Relaxed structures: P21/c TaON(100) on P3221 SiO2(10-10)

1 cell of TaON(100) on 1 of SiO2(10-10), with [010] along [1-210]; the film is strained by +4.0% and −3.1% in the plane and +0.4% along its normal. The learned potential PET-MAD placed the film on the substrate, for up to three pairs of terminations. DFT then relaxed up to 6 Å on each side of the interface, with the rest of the substrate held and the rest of the film rigid, and the same atoms of each slab alone.

The interface (16 N, 46 O, 15 Si and 16 Ta atoms), relaxed in r2SCAN+rVV10:
93
Lattice="4.874 0 0 0 5.3827 0 0 0 56" pbc="T T F"
O 4.473 4.505 7.567
Si 4.843 3.753 8.818
O 4.135 2.419 9.36
O 1.075 4.196 9.914
O 2.128 1.178 10.504
Si 3.595 1.794 10.75
Si 1.16 5.38 11.026
O 4.555 0.599 11.256
O 3.562 2.972 11.852
O 1.696 4.76 12.409
Si 2.619 3.579 13.012
O 1.676 2.396 13.577
O 3.544 4.193 14.177
O 4.529 1.19 14.746
Si 1.132 1.794 14.971
Si 3.569 0 15.272
O 2.092 0.604 15.497
O 1.107 2.984 16.066
O 4.112 4.779 16.664
Si 0.173 3.588 17.232
O 4.112 2.398 17.8
O 1.107 4.193 18.398
O 2.092 1.19 18.967
Si 3.569 1.794 19.192
Si 1.132 0 19.493
O 4.529 0.604 19.718
O 3.544 2.984 20.287
O 1.675 4.779 20.885
Si 2.61 3.588 21.453
O 1.675 2.398 22.021
O 3.544 4.193 22.619
O 4.529 1.19 23.188
Si 1.132 1.794 23.413
Si 3.568 0 23.712
O 2.09 0.602 23.938
O 1.105 2.982 24.511
O 4.114 4.779 25.105
Si 0.17 3.587 25.674
O 4.123 2.409 26.273
O 1.097 4.192 26.846
O 2.107 1.169 27.282
Si 3.523 1.862 27.666
Si 1.121 0.044 27.865
O 4.488 0.621 28.198
O 3.424 3.009 28.788
O 1.563 4.944 29.368
O 1.113 2.201 29.605
Ta 2.448 3.199 30.505
Ta 0.483 0.659 30.724
N 3.86 1.98 31.333
N 3.902 4.707 31.26
N 1.442 4.546 31.882
N 1.492 1.846 32.018
Ta 2.903 0.541 32.648
Ta 0.023 3.288 32.607
O 4.209 1.529 33.776
O 3.588 4.221 33.76
O 1.769 0.466 34.364
O 1.127 3.192 34.355
Ta 0.445 1.426 35.493
Ta 2.446 4.119 35.493
N 3.897 0.196 36.223
N 3.868 2.886 36.224
N 1.459 2.663 36.805
N 1.432 5.355 36.805
Ta 2.882 1.433 37.536
Ta 0.009 4.124 37.536
O 4.188 2.402 38.682
O 3.579 5.094 38.683
O 1.751 1.313 39.251
O 1.143 4.005 39.251
Ta 0.445 2.283 40.398
Ta 2.446 4.976 40.398
N 3.897 1.052 41.128
N 3.868 3.743 41.129
N 1.432 0.829 41.71
N 1.459 3.52 41.71
Ta 2.882 2.289 42.441
Ta 0.009 4.98 42.441
O 3.555 0.553 43.56
O 4.212 3.244 43.559
O 1.753 2.167 44.174
O 1.139 4.86 44.173
Ta 2.4 0.474 45.319
Ta 0.494 3.165 45.32
N 3.915 1.887 45.924
N 3.85 4.58 45.924
N 1.458 1.724 46.71
N 1.434 4.416 46.708
Ta 4.746 0.501 47.288
Ta 3.02 3.194 47.286
O 3.839 1.754 48.423
O 3.928 4.446 48.423

The strained slab of P21/c TaON(100) alone (16 N, 16 O and 16 Ta atoms), relaxed in r2SCAN+rVV10:
48
Lattice="4.874 0 0 0 5.3827 0 0 0 32" pbc="T T F"
O 1.356 1.966 6.555
O 1.521 4.658 6.555
Ta 0.577 0.474 7.681
Ta 2.3 3.165 7.681
N 3.877 1.978 8.266
N 3.874 4.669 8.267
N 1.462 1.819 9.05
N 1.415 4.51 9.05
Ta 2.916 0.554 9.655
Ta 4.836 3.246 9.655
O 4.183 1.535 10.792
O 3.568 4.227 10.792
O 1.768 0.479 11.4
O 1.108 3.171 11.4
Ta 0.437 1.421 12.525
Ta 2.439 4.114 12.525
N 3.89 0.19 13.256
N 3.861 2.881 13.256
N 1.451 2.658 13.837
N 1.424 5.35 13.837
Ta 2.874 1.427 14.568
Ta 0.002 4.119 14.569
O 4.181 2.396 15.714
O 3.571 5.088 15.715
O 1.743 1.307 16.284
O 1.135 3.999 16.284
Ta 0.437 2.277 17.43
Ta 2.439 4.97 17.43
N 3.89 1.047 18.161
N 3.861 3.737 18.161
N 1.424 0.824 18.742
N 1.451 3.514 18.742
Ta 2.874 2.284 19.473
Ta 0.002 4.975 19.474
O 3.548 0.547 20.592
O 4.204 3.238 20.591
O 1.746 2.161 21.206
O 1.131 4.854 21.206
Ta 2.392 0.468 22.351
Ta 0.486 3.159 22.352
N 3.908 1.881 22.957
N 3.843 4.574 22.956
N 1.45 1.718 23.742
N 1.426 4.41 23.74
Ta 4.738 0.496 24.32
Ta 3.012 3.188 24.318
O 3.831 1.749 25.455
O 3.92 4.44 25.455

The interface (16 N, 46 O, 15 Si and 16 Ta atoms), relaxed in r2SCAN+rVV10:
93
Lattice="4.874 0 0 0 5.3827 0 0 0 53.76" pbc="T T F"
O 0.984 3.945 6.87
O 2.753 0.761 7.109
Si 1.468 5.165 7.66
Si 3.839 1.584 7.878
O 0.406 1.032 7.966
O 3.558 2.802 8.822
O 1.97 4.863 9.224
Si 2.636 3.586 9.919
O 1.626 2.469 10.494
O 3.572 4.16 11.105
O 4.532 1.18 11.629
Si 1.129 1.802 11.874
Si 3.569 0 12.174
O 2.092 0.604 12.4
O 1.107 2.984 12.969
O 4.112 4.779 13.567
Si 0.173 3.588 14.135
O 4.112 2.398 14.703
O 1.107 4.193 15.301
O 2.092 1.19 15.87
Si 3.569 1.794 16.095
Si 1.132 0 16.395
O 4.529 0.604 16.621
O 3.544 2.984 17.19
O 1.675 4.779 17.788
Si 2.61 3.588 18.356
O 1.675 2.398 18.924
O 3.544 4.193 19.522
O 4.529 1.19 20.09
Si 1.132 1.794 20.316
Si 3.569 0 20.616
O 2.092 0.604 20.842
O 1.107 2.984 21.411
O 4.121 4.781 22.008
Si 0.127 3.543 22.564
O 4.019 2.352 23.036
O 0.983 4.055 23.833
O 2.012 1.071 24.065
Si 3.446 1.722 24.404
Si 1.058 5.366 24.779
O 4.462 0.605 24.985
O 3.248 2.885 25.499
O 1.724 4.944 26.197
Si 2.449 3.571 26.704
O 1.27 2.702 27.382
O 3.578 4.047 27.808
O 3.863 1.37 27.951
Ta 0.108 2.62 28.946
Ta 3.039 0.095 29.175
N 1.541 4.151 29.746
N 1.56 1.416 29.772
N 3.993 3.961 30.325
N 4.046 1.287 30.47
Ta 2.558 2.726 31.071
Ta 0.573 5.361 31.113
O 1.873 0.966 32.235
O 1.254 3.656 32.231
O 3.669 2.619 32.813
O 4.299 5.276 32.821
Ta 2.983 0.858 33.956
Ta 0.111 3.551 33.956
N 1.533 2.318 34.686
N 1.562 5.011 34.686
N 3.997 2.096 35.267
N 3.97 4.787 35.267
Ta 0.546 0.865 35.998
Ta 2.548 3.556 35.999
O 1.853 1.834 37.144
O 1.243 4.526 37.146
O 4.289 0.745 37.714
O 3.681 3.437 37.714
Ta 2.983 1.715 38.861
Ta 0.111 4.408 38.861
N 1.562 0.484 39.591
N 1.533 3.175 39.591
N 3.97 0.261 40.172
N 3.997 2.952 40.172
Ta 0.546 1.721 40.903
Ta 2.548 4.413 40.904
O 1.877 2.676 42.022
O 1.22 5.368 42.022
O 4.292 1.599 42.636
O 3.678 4.292 42.636
Ta 3.033 2.597 43.782
Ta 0.065 5.289 43.781
N 1.58 1.319 44.387
N 1.515 4.012 44.387
N 3.996 1.156 45.172
N 3.972 3.848 45.17
Ta 0.684 2.626 45.748
Ta 2.41 5.316 45.75
O 1.503 1.187 46.885
O 1.592 3.878 46.885
